Relaxed surfaces of KLiSiAs2 (Fddd)

Miller indices refer to the conventional cell with roughly a = 8.6 Å, b = 8.6 Å, c = 26.1 Å. A slab's termination, or an adsorbate's site, needn't be the most stable one. Unless it was free, the lattice is the bulk crystal's, which may come from another functional.

A (001) slab (8 As, 4 K, 4 Li and 4 Si atoms), relaxed in r2SCAN:
20
Lattice="5.8853 0 0 0.0137 5.8853 0 0 0 29.536" pbc="T T F"
K 4.277 5.876 8.411
As 4.66 2.937 9.898
As 1.274 5.867 9.896
Si 0.035 1.474 11.268
Li 2.935 1.49 11.301
Si 0.041 4.389 11.277
Li 2.943 4.376 11.314
As 4.678 5.883 12.636
As 1.246 2.924 12.7
K 1.457 0.005 14.769
K 4.416 2.957 14.767
As 1.498 3.174 16.836
As 4.429 5.635 16.9
Li 0.042 1.481 18.222
Li 2.928 1.483 18.235
Si 0.035 4.383 18.259
Si 2.95 4.382 18.268
As 4.439 3.153 19.64
As 1.49 5.646 19.638
K 4.423 0.15 21.125

A (001) slab (8 As, 4 K, 4 Li and 4 Si atoms), relaxed in r2SCAN with the first 8 atoms held:
20
Lattice="5.8853 0 0 0.0137 5.8853 0 0 0 27.4317" pbc="T T F"
Si 0.003 1.471 11.263
Li 2.946 1.471 11.26
Si 0.01 4.414 11.285
Li 2.953 4.414 11.288
As 4.647 0.013 12.664
As 1.245 2.93 12.664
K 4.422 2.944 14.768
K 1.484 5.884 14.768
K 4.353 0.002 8.221
K 1.539 2.941 8.221
As 4.602 2.954 9.851
As 1.304 5.874 9.851
As 1.494 3.09 16.587
As 4.412 5.738 16.587
Si 0.01 4.414 17.934
Si 2.953 4.414 17.958
Li 0.003 1.471 18.101
Li 2.946 1.471 18.143
As 4.436 3.232 19.314
As 1.47 5.596 19.314
